Relaxed surfaces of CoS2 (Pnnm)

Miller indices refer to the conventional cell with roughly a = 4.5 Å, b = 5.5 Å, c = 3.4 Å. A slab's termination, or an adsorbate's site, needn't be the most stable one. Unless it was free, the lattice is the bulk crystal's, which may come from another functional.

A (120) slab (20 Co and 40 S atoms, net moment 12 μB), relaxed in r2SCAN+rVV10:
60
Lattice="6.9206 0 0 0 10.5454 0 0 0 25.7174" pbc="T T F"
S 1.73 8.885 7.708
S 1.73 6.144 7.984
S 5.19 6.186 8.028
S 0.056 3.546 8.125
S 3.404 3.546 8.125
S 3.498 1.475 8.291
S 6.883 1.475 8.291
Co 0.013 7.566 8.325
Co 3.447 7.566 8.325
S 5.19 9.086 8.295
Co 1.73 0.298 8.554
Co 1.73 4.38 9.432
Co 5.19 4.369 9.402
S 5.19 9.977 10.248
S 0.022 7.377 10.425
S 3.439 7.377 10.425
S 1.73 10.123 10.482
Co 3.475 1.044 10.562
Co 6.906 1.044 10.562
S 0.006 5.196 10.637
S 3.454 5.196 10.637
S 5.19 2.531 10.707
S 1.73 2.587 10.749
Co 1.73 8.2 11.688
Co 5.19 8.19 11.687
S 5.19 3.326 12.682
S 1.73 3.366 12.714
S 3.469 0.667 12.771
S 6.912 0.667 12.771
Co 0 4.862 12.859
Co 3.46 4.862 12.859
S 0.009 9.056 12.947
S 3.452 9.056 12.947
S 1.73 6.397 13.035
S 5.19 6.357 13.003
Co 1.73 1.533 14.03
Co 5.19 1.523 14.029
S 5.19 7.136 14.969
S 1.73 7.192 15.011
S 3.466 4.527 15.081
S 6.915 4.527 15.081
Co 0.015 8.679 15.155
Co 3.446 8.679 15.155
S 5.19 10.145 15.236
S 3.482 2.346 15.292
S 6.899 2.346 15.292
S 1.73 10.291 15.469
Co 5.19 5.343 16.286
Co 1.73 5.354 16.315
Co 5.19 9.425 17.163
S 1.73 0.637 17.423
Co 3.473 2.157 17.393
Co 6.908 2.157 17.393
S 0.038 8.248 17.427
S 3.422 8.248 17.427
S 3.516 6.177 17.592
S 6.865 6.177 17.592
S 1.73 3.537 17.689
S 5.19 3.579 17.733
S 5.19 0.838 18.009

A (120) slab (10 Co and 20 S atoms, net moment 6 μB), relaxed in r2SCAN+rVV10 with the first 12 atoms held:
30
Lattice="3.4603 0 0 0 10.5454 0 0 0 24.7359" pbc="T T F"
S 1.73 10.029 10.331
S 0 7.338 10.421
Co 0 1.01 10.519
S 0 5.227 10.617
S 1.73 2.536 10.707
Co 1.73 8.208 11.689
S 1.73 3.335 12.67
S 0 0.644 12.761
Co 0 4.862 12.859
S 1.73 6.388 13.047
S 0 9.079 12.957
Co 1.73 1.515 14.028
S 1.73 8.761 7.611
S 1.73 6.051 7.975
S 0 3.541 8.076
S 0 1.421 8.194
Co 0 7.444 8.226
Co 1.73 0.205 8.393
Co 1.73 4.324 9.393
S 1.73 7.165 15.014
S 0 4.499 15.064
S 0 2.344 15.224
Co 0 8.681 15.211
S 1.73 10.227 15.472
Co 1.73 5.303 16.299
Co 0 2.085 17.317
S 1.73 0.603 17.405
S 0 8.168 17.389
S 0 6.156 17.55
S 1.73 3.481 17.708

A (110) slab (6 Co and 12 S atoms, net moment 4 μB), relaxed in r2SCAN+rVV10 with the first 6 atoms held:
18
Lattice="3.4603 0 0 0 7.0907 0 0 0 23.6551" pbc="T T F"
S 0 2.587 10.489
S 0 4.643 11
S 1.73 0.123 11.803
Co 0 1.502 12.484
Co 1.73 5.047 12.484
S 1.73 2.881 13.166
S 0 6.884 7.148
S 0 1.765 7.609
S 1.73 4.385 8.285
Co 1.73 2.208 9.077
Co 0 5.725 9.084
S 1.73 7.086 9.677
S 0 5.408 13.902
S 0 0.436 14.437
S 1.73 2.967 15.435
Co 1.73 0.683 15.751
Co 0 4.425 15.852
S 1.73 5.698 16.641

A (101) slab (8 Co and 16 S atoms, net moment 8 μB), relaxed in r2SCAN+rVV10:
24
Lattice="5.4744 0 0 0 5.6818 0 0 0 23.29" pbc="T T F"
S 4.828 0.007 6.965
S 3.383 2.848 6.965
Co 5.425 2.112 7.602
Co 2.786 4.953 7.602
S 2.102 1.46 7.955
S 0.635 4.301 7.955
S 4.835 2.065 9.779
S 3.377 4.906 9.779
Co 2.735 1.376 10.269
Co 0.002 4.217 10.269
S 0.636 0.697 10.787
S 2.101 3.538 10.787
S 3.374 1.317 12.503
S 4.838 4.158 12.503
Co 5.473 0.638 13.021
Co 2.739 3.479 13.021
S 0.639 2.79 13.511
S 2.098 5.631 13.511
S 4.839 0.554 15.335
S 3.373 3.395 15.335
Co 0.049 2.743 15.688
Co 2.688 5.584 15.688
S 2.091 2.007 16.325
S 0.646 4.848 16.325

A (210) slab (20 Co and 40 S atoms, net moment 15.9 μB), relaxed in r2SCAN+rVV10:
60
Lattice="6.9206 0 0 0 11.8401 0 0 0 24.4384" pbc="T T F"
S 1.057 1.999 6.824
S 5.864 1.999 6.824
S 0 8.43 7.65
S 3.46 8.487 7.654
S 1.718 5.844 8.037
S 5.202 5.844 8.037
Co 1.591 3.659 8.213
Co 5.329 3.659 8.213
Co 0 1.315 8.637
S 0 10.157 8.689
S 3.46 10.211 8.69
Co 0 6.844 9.212
Co 3.46 6.836 9.174
S 3.46 3.294 9.417
S 0 3.313 9.686
S 1.617 0.556 10.055
S 5.303 0.556 10.055
S 1.741 7.897 10.182
S 5.18 7.897 10.182
Co 1.703 10.146 10.219
Co 5.218 10.146 10.219
S 3.46 5.143 10.627
S 0 5.271 10.821
Co 3.46 1.726 11.091
Co 0 1.68 11.291
S 3.46 10.127 11.644
S 0 10.063 11.711
S 1.707 2.839 12.169
S 5.214 2.839 12.169
Co 1.73 5.104 12.219
Co 5.19 5.104 12.219
S 1.753 7.369 12.27
S 5.167 7.369 12.27
S 3.46 0.145 12.727
S 0 0.082 12.794
Co 3.46 8.528 13.148
Co 0 8.482 13.348
S 3.46 4.937 13.617
S 0 5.066 13.811
Co 1.757 0.062 14.219
Co 5.163 0.062 14.219
S 1.72 2.311 14.256
S 5.201 2.311 14.256
S 1.843 9.652 14.383
S 5.078 9.652 14.383
S 3.46 6.895 14.753
S 0 6.914 15.022
Co 3.46 3.365 15.226
Co 0 3.372 15.265
S 3.46 0.052 15.75
S 0 11.838 15.748
Co 3.46 8.894 15.802
Co 1.869 6.549 16.225
Co 5.052 6.549 16.225
S 1.742 4.364 16.402
S 5.179 4.364 16.402
S 0 1.721 16.784
S 3.46 1.778 16.788
S 2.404 8.209 17.614
S 4.517 8.209 17.614

A (110) slab (12 Co and 24 S atoms, net moment 8 μB), relaxed in r2SCAN+rVV10:
36
Lattice="6.9206 0 0 0 7.0907 0 0 0 24.9688" pbc="T T F"
S 0 6.888 7.155
S 0 1.805 7.625
S 1.767 4.389 8.33
S 5.153 4.389 8.33
Co 1.653 2.248 9.138
Co 5.267 2.248 9.138
Co 0 5.736 9.079
Co 3.46 5.663 9.157
S 1.739 0.011 9.623
S 5.181 0.011 9.623
S 3.46 2.55 10.423
S 0 2.585 10.596
S 0 4.675 11.046
S 3.46 4.656 11.057
S 1.731 0.115 11.807
S 5.19 0.115 11.807
Co 3.46 1.483 12.43
Co 0 1.52 12.539
Co 1.73 5.047 12.484
Co 5.19 5.047 12.484
S 1.73 2.889 13.162
S 5.191 2.889 13.162
S 0 5.438 13.911
S 3.46 5.419 13.923
S 3.46 0.419 14.373
S 0 0.453 14.545
S 1.721 2.993 15.346
S 5.2 2.993 15.346
Co 1.807 0.756 15.831
Co 5.113 0.756 15.831
Co 0 4.431 15.811
Co 3.46 4.358 15.89
S 1.693 5.706 16.639
S 5.227 5.706 16.639
S 3.46 1.198 17.344
S 3.46 3.206 17.814
